Relaxed structures: Pm-3m BaSnO3(100) on R-3m NaYS2(10-14)

2 cells of BaSnO3(100) on 1 of NaYS2(10-14), with [010] along [1-210]; the film is strained by −3.1% and −4.0% in the plane and +2.6% along its normal. The learned potential PET-MAD placed the film on the substrate, for up to three pairs of terminations. DFT then relaxed up to 6 Å on each side of the interface, with the rest of the substrate held and the rest of the film rigid, and the same atoms of each slab alone.

The interface (10 Ba, 7 Na, 30 O, 14 S, 10 Sn and 7 Y atoms), relaxed in r2SCAN+rVV10:
78
Lattice="3.9587 0 0 0 7.9919 0 0 0 51.84" pbc="T T F"
S 1.982 6.346 6.71
Na 0.003 4.247 6.831
S 1.98 2.053 6.908
Y 0.002 0.126 6.994
S 0 0.292 9.634
Y 1.979 2.21 9.639
Na 1.978 6.169 9.627
S 3.958 4.085 9.729
S 1.979 2.248 12.4
Na 0 0.148 12.47
Y 0 4.144 12.47
S 1.979 6.041 12.541
S 0 4.208 15.212
Na 1.979 2.109 15.283
Y 1.979 6.105 15.283
S 0 0.01 15.353
S 1.979 6.169 18.024
Y 0 0.074 18.095
Na 0 4.07 18.095
S 1.979 1.971 18.166
S 0.001 0.119 20.793
Y 1.98 2.055 20.894
Na 1.98 5.946 20.856
S 0.001 3.866 21.199
Na 0 7.788 23.54
S 1.98 1.858 23.63
S 1.98 5.79 23.64
Y 0.001 3.85 24.312
O 1.981 3.828 25.87
Sn 1.981 1.796 26.148
O 0.002 2.087 26.098
O 0.002 5.581 26.138
Sn 1.981 5.89 26.108
O 1.982 7.841 26.425
O 1.981 1.911 28.256
Ba 0.001 3.846 28.27
O 1.981 5.773 28.251
Ba 0.002 7.824 28.294
O 0.002 1.824 30.369
Sn 1.981 1.845 30.369
O 1.981 3.839 30.401
Sn 1.981 5.832 30.366
O 0.002 5.851 30.371
O 1.981 7.834 30.354
O 1.981 1.841 32.478
Ba 0.002 3.839 32.478
O 1.981 5.837 32.478
Ba 0.002 7.835 32.478
O 0.002 1.841 34.593
Sn 1.981 1.841 34.593
O 1.981 3.839 34.593
O 0.002 5.837 34.593
Sn 1.981 5.837 34.593
O 1.981 7.835 34.593
O 1.981 1.841 36.709
Ba 0.002 3.839 36.709
O 1.981 5.837 36.709
Ba 0.002 7.835 36.709
O 0.002 1.841 38.824
Sn 1.981 1.841 38.824
O 1.981 3.839 38.824
O 0.002 5.837 38.824
Sn 1.981 5.837 38.824
O 1.981 7.835 38.824
O 1.981 1.841 40.934
Ba 0 3.837 40.914
O 1.981 5.837 40.934
Ba 0 7.833 40.914
O 0.001 1.839 43.035
O 1.981 3.837 43.043
O 0.001 5.835 43.035
O 1.981 7.833 43.043
Sn 1.981 1.839 43.056
Sn 1.981 5.835 43.056
O 1.978 1.839 45.138
Ba 0.002 3.837 45.068
O 1.978 5.835 45.138
Ba 0.002 7.833 45.068

The strained slab of Pm-3m BaSnO3(100) alone (10 Ba, 30 O and 10 Sn atoms), relaxed in r2SCAN+rVV10:
50
Lattice="3.9587 0 0 0 7.9919 0 0 0 33.6" pbc="T T F"
O 0.003 1.84 7.292
O 0.003 5.836 7.292
Sn 1.982 1.84 7.382
O 1.982 3.838 7.359
Sn 1.982 5.836 7.383
O 1.982 7.834 7.359
O 1.982 1.841 9.441
Ba 0.003 3.838 9.398
O 1.982 5.837 9.441
Ba 0.003 7.834 9.399
O 0.003 1.841 11.539
O 1.982 3.839 11.546
O 0.003 5.837 11.539
O 1.982 7.835 11.546
Sn 1.982 1.841 11.553
Sn 1.982 5.837 11.553
O 1.982 1.841 13.655
Ba 0.003 3.839 13.655
O 1.982 5.837 13.655
Ba 0.003 7.835 13.655
O 0.003 1.841 15.771
Sn 1.982 1.841 15.771
O 1.982 3.839 15.771
O 0.003 5.837 15.771
Sn 1.982 5.837 15.771
O 1.982 7.835 15.771
O 1.982 1.841 17.886
Ba 0.003 3.839 17.886
O 1.982 5.837 17.886
Ba 0.003 7.835 17.886
O 0.003 1.841 20.002
Sn 1.982 1.841 20.002
O 1.982 3.839 20.002
O 0.003 5.837 20.002
Sn 1.982 5.837 20.002
O 1.982 7.835 20.002
O 1.981 1.841 22.111
Ba 0.001 3.837 22.092
O 1.981 5.837 22.111
Ba 0.001 7.833 22.092
O 0.002 1.839 24.213
Sn 1.982 1.839 24.233
O 1.982 3.837 24.22
O 0.002 5.835 24.213
Sn 1.982 5.835 24.233
O 1.982 7.833 24.22
Ba 0.003 3.837 26.246
Ba 0.003 7.833 26.246
O 1.979 1.839 26.316
O 1.979 5.835 26.316

The interface (10 Ba, 7 Na, 30 O, 14 S, 10 Sn and 7 Y atoms), relaxed in r2SCAN+rVV10:
78
Lattice="3.9587 0 0 0 7.9919 0 0 0 51.84" pbc="T T F"
S 1.982 6.346 6.502
Na 0.003 4.247 6.623
S 1.98 2.053 6.7
Y 0.002 0.126 6.786
S 0 0.292 9.426
Y 1.979 2.21 9.431
Na 1.978 6.169 9.419
S 3.958 4.085 9.521
S 1.979 2.248 12.192
Na 0 0.148 12.262
Y 0 4.144 12.262
S 1.979 6.041 12.333
S 0 4.208 15.004
S 0 0.01 15.145
Na 1.979 2.109 15.075
Y 1.979 6.105 15.075
S 1.979 6.169 17.816
Y 0 0.074 17.887
Na 0 4.07 17.887
S 1.979 1.971 17.958
S 3.958 0.136 20.619
Y 1.979 2.049 20.686
Na 1.979 5.987 20.678
S 3.958 3.897 20.857
S 1.978 2.054 23.441
S 1.978 5.83 23.471
Na 3.957 7.899 23.455
Y 3.957 3.995 23.71
O 3.957 3.951 26.073
Ba 1.978 1.873 26.428
Ba 1.978 6.043 26.437
O 3.957 7.957 26.396
O 1.977 3.954 28.318
Sn 3.957 3.957 28.348
O 3.957 1.979 28.435
O 3.957 5.935 28.439
Sn 3.957 7.954 28.446
O 1.978 7.958 28.54
Ba 1.977 1.97 30.541
O 3.957 3.957 30.503
Ba 1.977 5.944 30.541
O 3.957 7.953 30.543
O 3.957 1.959 32.635
O 1.977 3.957 32.635
Sn 3.957 3.957 32.635
O 3.957 5.955 32.635
O 1.977 7.953 32.635
Sn 3.957 7.953 32.635
Ba 1.977 1.959 34.75
O 3.957 3.957 34.75
Ba 1.977 5.955 34.75
O 3.957 7.953 34.75
O 3.957 1.959 36.866
O 1.977 3.957 36.866
Sn 3.957 3.957 36.866
O 3.957 5.955 36.866
O 1.977 7.953 36.866
Sn 3.957 7.953 36.866
Ba 1.977 1.959 38.981
O 3.957 3.957 38.981
Ba 1.977 5.955 38.981
O 3.957 7.953 38.981
O 3.958 1.958 41.09
O 1.978 3.957 41.094
Sn 3.957 3.955 41.084
O 3.958 5.954 41.09
O 1.978 7.953 41.094
Sn 3.957 7.951 41.084
Ba 1.976 1.956 43.245
O 3.957 3.955 43.193
Ba 1.976 5.952 43.245
O 3.957 7.951 43.193
O 3.958 1.957 45.287
O 1.977 3.954 45.344
Sn 3.956 3.955 45.26
O 3.958 5.952 45.287
O 1.977 7.95 45.344
Sn 3.956 7.951 45.26

The strained slab of Pm-3m BaSnO3(100) alone (10 Ba, 30 O and 10 Sn atoms), relaxed in r2SCAN+rVV10:
50
Lattice="3.9587 0 0 0 7.9919 0 0 0 33.6" pbc="T T F"
O 3.955 3.953 7.29
O 3.955 7.949 7.29
Ba 1.976 1.955 7.367
Ba 1.976 5.95 7.367
O 3.955 1.955 9.388
O 1.976 3.953 9.395
Sn 3.955 3.953 9.368
O 3.955 5.951 9.388
O 1.976 7.949 9.395
Sn 3.955 7.949 9.368
Ba 1.976 1.955 11.506
O 3.955 3.953 11.495
Ba 1.976 5.951 11.506
O 3.955 7.949 11.495
O 3.955 1.956 13.603
O 1.976 3.954 13.603
Sn 3.955 3.954 13.603
O 3.955 5.951 13.603
O 1.976 7.949 13.603
Sn 3.955 7.949 13.603
Ba 1.976 1.956 15.718
O 3.955 3.954 15.718
Ba 1.976 5.951 15.718
O 3.955 7.949 15.718
O 3.955 1.956 17.834
O 1.976 3.954 17.834
Sn 3.955 3.954 17.834
O 3.955 5.951 17.834
O 1.976 7.949 17.834
Sn 3.955 7.949 17.834
Ba 1.976 1.956 19.949
O 3.955 3.954 19.949
Ba 1.976 5.951 19.949
O 3.955 7.949 19.949
O 3.957 1.954 22.058
O 1.976 3.954 22.062
Sn 3.956 3.952 22.052
O 3.957 5.95 22.058
O 1.976 7.95 22.062
Sn 3.956 7.948 22.052
Ba 1.975 1.953 24.213
O 3.955 3.952 24.161
Ba 1.975 5.949 24.213
O 3.955 7.948 24.161
Sn 3.954 3.952 26.228
Sn 3.954 7.948 26.228
O 3.957 1.953 26.255
O 1.976 3.951 26.312
O 3.957 5.949 26.255
O 1.976 7.947 26.312
